Relaxed structures: BaTiV2O8

Films of BaTiV2O8 with (10-10) faces were cut to different thicknesses. Each has the bulk's composition, and bare surfaces. Indices refer to the conventional cell of the ordered crystal (P-3m1). The in-plane lattice was held at the bulk's, and all atoms relaxed.

BaTiV2O8 (P-3m1), relaxed in r2SCAN+D3(BJ):
{"group": "P-3m1", "cell": {"a": 5.491, "c": 7.073}, "sites": [["Ba", "1a", 0, 0, 0], ["O", "2d", "1/3", "2/3", 0.0258], ["O", "6i", 0.1607, 0.3215, 0.3323], ["Ti", "1b", 0, 0, 0.5], ["V", "2d", "1/3", "2/3", 0.2584]]}

The (10-10) surface of BaTiV2O8 (P-3m1), 4.8 Å film, relaxed in HSE06:
12
Lattice="5.4917 0 0 0 7.1343 0 0 0 16.1723" pbc="T T F"
V 0 1.893 6.299
O 0 0.287 6.355
O 1.386 2.486 6.941
O 4.105 2.486 6.941
O 2.746 4.922 6.927
Ba 2.746 0 8.086
Ti 2.746 3.567 8.086
O 2.746 2.213 9.245
O 1.386 4.648 9.232
O 4.105 4.648 9.232
O 0 6.848 9.818
V 0 5.241 9.874

The (10-10) surface of BaTiV2O8 (P-3m1), 4.8 Å film, relaxed in PBEsol:
12
Lattice="5.4946 0 0 0 7.0368 0 0 0 16.1723" pbc="T T F"
O 0 0.189 6.441
V 0 1.812 6.361
O 2.747 4.84 6.855
O 1.401 2.396 7.036
O 4.094 2.396 7.036
Ba 2.747 0 8.086
Ti 2.747 3.518 8.086
O 1.401 4.64 9.136
O 4.094 4.64 9.136
O 2.747 2.197 9.317
O 0 6.848 9.731
V 0 5.225 9.812

The (10-10) surface of BaTiV2O8 (P-3m1), 4.8 Å film, relaxed in r2SCAN:
12
Lattice="5.5069 0 0 0 7.1166 0 0 0 16.1723" pbc="T T F"
O 0 0.219 6.449
V 0 1.84 6.358
O 2.753 4.887 6.866
O 1.4 2.438 7.011
O 4.107 2.438 7.011
Ba 2.753 0 8.086
Ti 2.753 3.558 8.086
O 1.4 4.678 9.162
O 4.107 4.678 9.162
O 2.753 2.23 9.306
O 0 6.897 9.724
V 0 5.277 9.815

The (10-10) surface of BaTiV2O8 (P-3m1), 4.8 Å film, relaxed in r2SCAN+D3(BJ):
12
Lattice="5.4918 0 0 0 7.0722 0 0 0 16.1723" pbc="T T F"
O 0 0.195 6.448
V 0 1.815 6.357
O 2.746 4.852 6.853
O 1.398 2.41 7.017
O 4.094 2.41 7.017
Ba 2.746 0 8.086
Ti 2.746 3.536 8.086
O 1.398 4.662 9.155
O 4.094 4.662 9.155
O 2.746 2.22 9.319
O 0 6.877 9.725
V 0 5.258 9.815

The (10-10) surface of BaTiV2O8 (P-3m1), 9.5 Å film, relaxed in HSE06:
24
Lattice="5.4917 0 0 0 7.1343 0 0 0 20.9308" pbc="T T F"
O 0 4.519 6.324
O 2.746 4.946 6.61
O 1.387 2.417 7.151
O 4.105 2.417 7.151
V 0 3.431 7.439
Ba 2.746 0.173 7.617
Ti 2.746 3.696 7.686
O 1.269 4.328 8.838
O 4.222 4.328 8.838
O 0 6.808 8.894
V 0 5.322 9.569
O 2.746 1.739 9.727
O 0 5.395 11.203
V 2.746 1.812 11.362
O 2.746 0.326 12.037
O 1.477 2.806 12.093
O 4.015 2.806 12.093
Ti 0 3.439 13.245
Ba 0 6.962 13.313
V 2.746 3.703 13.491
O 1.359 4.717 13.78
O 4.133 4.717 13.78
O 0 2.188 14.321
O 2.746 2.615 14.606

The (10-10) surface of BaTiV2O8 (P-3m1), 9.5 Å film, relaxed in PBEsol:
24
Lattice="5.4946 0 0 0 7.0368 0 0 0 20.9308" pbc="T T F"
O 0 4.404 6.39
O 2.747 4.725 6.695
O 1.37 2.242 7.211
O 4.124 2.242 7.211
V 0 3.293 7.514
Ba 2.747 0 7.729
Ti 2.747 3.459 7.79
O 1.278 4.191 8.917
O 4.217 4.191 8.917
O 0 6.679 8.976
O 2.747 1.802 9.626
V 0 5.167 9.642
V 2.747 1.87 11.288
O 0 5.235 11.305
O 2.747 0.358 11.954
O 1.47 2.846 12.013
O 4.025 2.846 12.013
Ti 0 3.578 13.141
Ba 0 0 13.202
V 2.747 3.743 13.417
O 1.377 4.795 13.719
O 4.118 4.795 13.719
O 0 2.312 14.235
O 2.747 2.633 14.54

The (10-10) surface of BaTiV2O8 (P-3m1), 9.5 Å film, relaxed in r2SCAN:
24
Lattice="5.5069 0 0 0 7.1166 0 0 0 20.9308" pbc="T T F"
O 0 4.457 6.38
O 2.753 4.771 6.696
O 1.371 2.296 7.205
O 4.136 2.296 7.205
V 0 3.345 7.497
Ba 2.753 0.009 7.701
Ti 2.753 3.514 7.794
O 1.274 4.248 8.915
O 4.233 4.248 8.915
O 0 6.743 8.995
O 2.753 1.838 9.622
V 0 5.227 9.649
V 2.753 1.89 11.282
O 0 5.279 11.308
O 2.753 0.373 11.936
O 1.479 2.868 12.015
O 4.028 2.868 12.015
Ti 0 3.602 13.137
Ba 0 7.108 13.23
V 2.753 3.772 13.433
O 1.383 4.821 13.725
O 4.124 4.821 13.725
O 0 2.346 14.235
O 2.753 2.66 14.55

The (10-10) surface of BaTiV2O8 (P-3m1), 9.5 Å film, relaxed in r2SCAN+D3(BJ):
24
Lattice="5.4918 0 0 0 7.0722 0 0 0 20.9308" pbc="T T F"
O 0 4.433 6.39
O 2.746 4.721 6.697
O 1.362 2.265 7.217
O 4.13 2.265 7.217
V 0 3.323 7.509
Ba 2.746 7.054 7.721
Ti 2.746 3.472 7.805
O 1.274 4.23 8.924
O 4.217 4.23 8.924
O 0 6.723 9.027
O 2.746 1.84 9.608
V 0 5.199 9.664
V 2.746 1.873 11.267
O 0 5.232 11.323
O 2.746 0.35 11.904
O 1.472 2.842 12.007
O 4.02 2.842 12.007
Ti 0 3.6 13.126
Ba 0 0.018 13.21
V 2.746 3.749 13.422
O 1.384 4.807 13.714
O 4.108 4.807 13.714
O 0 2.352 14.234
O 2.746 2.64 14.541

The (10-10) surface of BaTiV2O8 (P-3m1), 14.3 Å film, relaxed in HSE06:
36
Lattice="5.4917 0 0 0 7.1343 0 0 0 25.6892" pbc="T T F"
O 0 4.51 6.21
O 2.746 4.978 6.722
O 1.364 2.43 7.172
O 4.128 2.43 7.172
V 0 3.485 7.376
Ti 2.746 3.655 7.72
Ba 2.746 0.149 8.058
O 1.254 4.456 8.796
O 4.238 4.456 8.796
O 0 6.824 9.412
O 2.746 2.31 9.601
V 0 5.215 9.684
O 2.746 0.229 11.228
V 2.746 1.876 11.206
O 0 4.88 11.34
O 1.311 2.428 12.03
O 4.181 2.428 12.03
Ba 0 0 12.845
Ti 0 3.567 12.845
O 1.311 4.707 13.66
O 4.181 4.707 13.66
O 0 2.254 14.349
V 2.746 5.258 14.483
O 2.746 6.905 14.462
V 0 1.919 16.005
O 2.746 4.825 16.088
O 0 0.31 16.277
O 1.254 2.679 16.893
O 4.238 2.679 16.893
Ba 2.746 6.986 17.631
Ti 2.746 3.48 17.969
V 0 3.649 18.313
O 1.364 4.704 18.518
O 4.128 4.704 18.518
O 2.746 2.156 18.967
O 0 2.624 19.48

The (10-10) surface of BaTiV2O8 (P-3m1), 14.3 Å film, relaxed in PBEsol:
36
Lattice="5.4946 0 0 0 7.0368 0 0 0 25.6892" pbc="T T F"
O 0 4.465 6.21
O 2.747 4.909 6.705
O 1.359 2.359 7.2
O 4.135 2.359 7.2
V 0 3.442 7.406
Ti 2.747 3.571 7.718
Ba 2.747 0.091 8.142
O 1.271 4.434 8.794
O 4.223 4.434 8.794
O 0 6.814 9.44
O 2.747 2.308 9.592
V 0 5.181 9.684
O 2.747 0.159 11.165
V 2.747 1.826 11.197
O 0 4.817 11.349
O 1.309 2.364 12.037
O 4.185 2.364 12.037
Ba 0 0 12.845
Ti 0 3.518 12.845
O 1.309 4.673 13.652
O 4.185 4.673 13.652
O 0 2.22 14.34
V 2.747 5.211 14.492
O 2.747 6.878 14.524
V 0 1.856 16.005
O 2.747 4.729 16.097
O 0 0.223 16.249
O 1.271 2.603 16.895
O 4.223 2.603 16.895
Ba 2.747 6.945 17.547
Ti 2.747 3.466 17.971
V 0 3.595 18.283
O 1.359 4.678 18.489
O 4.135 4.678 18.489
O 2.747 2.128 18.985
O 0 2.571 19.48

The (10-10) surface of BaTiV2O8 (P-3m1), 14.3 Å film, relaxed in r2SCAN:
36
Lattice="5.5069 0 0 0 7.1166 0 0 0 25.6892" pbc="T T F"
O 0 4.503 6.193
O 2.753 4.93 6.692
O 1.361 2.397 7.182
O 4.146 2.397 7.182
V 0 3.475 7.38
Ti 2.753 3.609 7.717
Ba 2.753 0.086 8.1
O 1.268 4.471 8.788
O 4.239 4.471 8.788
O 0 6.853 9.431
O 2.753 2.318 9.587
V 0 5.222 9.681
O 2.753 0.192 11.196
V 2.753 1.858 11.198
O 0 4.864 11.344
O 1.315 2.409 12.029
O 4.192 2.409 12.029
Ba 0 0 12.845
Ti 0 3.558 12.845
O 1.315 4.708 13.66
O 4.192 4.708 13.66
O 0 2.253 14.345
V 2.753 5.258 14.492
O 2.753 6.925 14.493
V 0 1.895 16.008
O 2.753 4.799 16.102
O 0 0.264 16.258
O 1.268 2.646 16.901
O 4.239 2.646 16.901
Ba 2.753 7.031 17.589
Ti 2.753 3.508 17.972
V 0 3.641 18.309
O 1.361 4.72 18.507
O 4.146 4.72 18.507
O 2.753 2.186 18.997
O 0 2.614 19.496

The (10-10) surface of BaTiV2O8 (P-3m1), 14.3 Å film, relaxed in r2SCAN+D3(BJ):
36
Lattice="5.4918 0 0 0 7.0722 0 0 0 25.6892" pbc="T T F"
O 0 4.473 6.201
O 2.746 4.889 6.69
O 1.355 2.367 7.196
O 4.137 2.367 7.196
V 0 3.451 7.392
Ti 2.746 3.577 7.726
Ba 2.746 0.071 8.108
O 1.268 4.453 8.794
O 4.224 4.453 8.794
O 0 6.833 9.447
O 2.746 2.3 9.592
V 0 5.202 9.688
O 2.746 0.168 11.195
V 2.746 1.834 11.199
O 0 4.834 11.347
O 1.311 2.386 12.032
O 4.181 2.386 12.032
Ba 0 0 12.845
Ti 0 3.536 12.845
O 1.311 4.686 13.657
O 4.181 4.686 13.657
O 0 2.238 14.343
V 2.746 5.238 14.49
O 2.746 6.905 14.494
V 0 1.871 16.001
O 2.746 4.772 16.097
O 0 0.24 16.243
O 1.268 2.619 16.895
O 4.224 2.619 16.895
Ba 2.746 7.001 17.582
Ti 2.746 3.496 17.963
V 0 3.621 18.297
O 1.355 4.705 18.494
O 4.137 4.705 18.494
O 2.746 2.183 19
O 0 2.599 19.488
